Relaxed surfaces of RbBiO3 (Pm-3m)

Miller indices refer to the conventional cell with roughly a = 4.3 Å. A slab's termination, or an adsorbate's site, needn't be the most stable one. Unless it was free, the lattice is the bulk crystal's, which may come from another functional.

A (100) slab (4 Bi, 12 O and 4 Rb atoms), relaxed in r2SCAN with the first 10 atoms held:
20
Lattice="4.2449 0 0 0 4.2449 0 0 0 30.757" pbc="T T F"
O 0 0 12.195
Rb 2.122 2.122 12.195
Bi 0 0 14.317
O 2.122 0 14.317
O 0 2.122 14.317
O 0 0 16.44
Rb 2.122 2.122 16.44
Bi 0 0 18.562
O 2.122 0 18.562
O 0 2.122 18.562
Rb 2.122 2.122 7.894
O 0 0 8.055
Bi 0 0 10.08
O 2.122 0 10.084
O 0 2.122 10.084
O 0 0 20.685
Rb 2.122 2.122 20.702
Bi 0 0 22.756
O 2.122 0 22.93
O 0 2.122 22.93

A (310) slab (16 Bi, 48 O and 16 Rb atoms), relaxed in r2SCAN:
80
Lattice="8.4897 0 0 0 13.4234 0 0 0 26.6387" pbc="T T F"
O 0 10.975 7.596
O 0 4.507 8.127
O 2.338 9.578 8.265
O 6.152 9.578 8.265
Rb 2.058 2.575 8.52
Rb 6.432 2.575 8.52
Bi 0 9.321 8.598
Bi 4.245 9.14 8.789
O 0 7.389 8.984
O 4.245 7.17 9.167
O 4.245 0.654 9.378
O 0 0.831 9.402
Rb 2.045 12.207 9.687
Rb 6.444 12.207 9.687
Bi 0 5.289 9.927
O 2.207 5.257 9.924
O 6.282 5.257 9.924
Bi 4.245 5.339 10.189
O 4.245 3.287 10.327
O 0 9.994 10.536
O 4.245 10.086 10.587
O 0 3.422 10.892
Bi 4.245 1.312 11.276
Bi 0 1.37 11.337
O 2.132 1.364 11.334
O 6.357 1.364 11.334
Rb 2.102 8.019 11.341
Rb 6.387 8.019 11.341
O 0 6.194 11.792
O 0 12.679 11.853
O 4.245 6.071 12.074
O 4.245 12.722 12.064
Bi 0 10.731 12.549
O 2.128 10.673 12.612
Bi 4.245 10.742 12.649
O 6.362 10.673 12.612
Rb 2.103 4.038 12.7
Rb 6.387 4.038 12.7
O 4.245 2.18 13.22
O 0 8.73 13.313
O 4.245 8.72 13.326
O 0 1.847 13.419
Rb 2.142 13.413 13.939
Rb 6.348 13.413 13.939
Bi 0 6.708 13.989
O 2.117 6.777 14.027
O 6.373 6.777 14.027
Bi 4.245 6.719 14.089
O 0 4.728 14.575
O 0 11.379 14.565
O 4.245 4.771 14.786
O 4.245 11.257 14.846
O 2.113 2.663 15.305
Bi 4.245 2.657 15.302
O 6.377 2.663 15.305
Rb 2.143 9.432 15.298
Rb 6.347 9.432 15.298
Bi 0 2.715 15.362
O 4.245 0.605 15.747
O 0 7.365 16.052
O 4.245 7.457 16.102
O 0 0.74 16.312
Bi 0 12.111 16.45
O 2.037 12.194 16.715
Bi 4.245 12.161 16.711
O 6.452 12.194 16.715
Rb 2.2 5.243 16.952
Rb 6.29 5.243 16.952
O 4.245 3.196 17.236
O 0 3.373 17.261
O 0 10.281 17.471
O 4.245 10.061 17.655
Bi 0 8.311 17.85
Bi 4.245 8.13 18.041
Rb 2.187 1.452 18.119
Rb 6.303 1.452 18.119
O 1.907 7.873 18.374
O 6.583 7.873 18.374
O 4.245 12.944 18.512
O 4.245 6.476 19.042

A (110) slab (5 Bi, 15 O and 5 Rb atoms), relaxed in r2SCAN:
25
Lattice="4.2449 0 0 0 6.0031 0 0 0 30.9078" pbc="T T F"
O 0 4.23 8.012
Rb 2.122 5.92 9.015
O 2.122 2.811 9.499
Bi 0 3.089 9.602
O 0 1.323 10.661
O 0 4.49 11.089
O 2.122 0.1 12.415
Bi 0 0.072 12.461
Rb 2.122 3.075 12.512
O 0 1.632 13.885
O 0 4.625 13.989
Rb 2.122 0.105 15.454
Bi 0 3.1 15.454
O 2.122 3.075 15.454
O 0 4.625 16.919
O 0 1.632 17.023
Bi 0 0.072 18.447
Rb 2.122 3.075 18.396
O 2.122 0.1 18.493
O 0 4.49 19.819
O 0 1.323 20.246
Bi 0 3.089 21.306
O 2.122 2.811 21.408
Rb 2.122 5.92 21.893
O 0 4.23 22.895

A (210) slab (12 Bi, 36 O and 12 Rb atoms), relaxed in r2SCAN:
60
Lattice="8.4897 0 0 0 9.4918 0 0 0 27.2901" pbc="T T F"
O 0.085 7.28 7.737
Rb 2.18 2.597 7.856
O 2.499 5.834 8.304
O 6.205 5.91 8.496
Bi 8.361 5.773 8.924
O 0.091 1.102 8.971
O 4.129 0.918 9.057
Bi 4.298 5.585 9.118
Rb 6.431 8.819 9.294
O 0.091 3.867 9.392
Rb 2.044 8.59 9.634
O 4.161 3.742 9.836
O 4.262 6.849 10.694
Bi 4.252 1.825 10.824
Bi 8.463 1.859 10.797
O 2.104 1.959 10.831
O 8.455 6.59 10.794
O 6.363 1.939 10.885
O 8.468 9.447 11.73
Rb 2.091 4.746 11.76
Rb 6.359 4.725 11.812
O 4.22 0.012 11.944
O 8.487 2.98 12.54
O 4.215 2.868 12.641
O 6.352 7.532 12.744
O 2.102 7.553 12.683
Bi 4.237 7.61 12.723
Bi 8.461 7.618 12.697
Rb 2.103 0.955 13.634
O 4.224 5.669 13.568
Rb 6.348 0.943 13.656
O 8.469 5.721 13.722
O 2.107 3.858 14.546
Bi 4.217 3.773 14.593
O 6.347 3.837 14.608
Bi 8.482 3.78 14.567
O 8.46 8.522 14.649
O 4.243 8.41 14.75
O 8.464 1.886 15.346
Rb 6.336 6.644 15.53
Rb 2.114 6.665 15.478
O 4.223 1.943 15.56
O 2.118 9.451 16.405
Bi 4.218 0.039 16.493
Bi 0.008 0.074 16.466
O 4.21 4.8 16.496
O 6.349 9.432 16.459
O 0.017 4.541 16.596
O 8.405 7.648 17.454
Rb 6.289 2.8 17.656
O 4.336 7.523 17.898
Rb 2.187 2.571 17.996
O 8.374 0.98 18.233
Bi 0.053 5.805 18.172
O 4.335 0.797 18.32
Bi 4.116 5.617 18.366
O 1.96 5.481 18.794
O 6.744 5.557 18.987
Rb 6.425 8.793 19.434
O 4.33 4.11 19.553
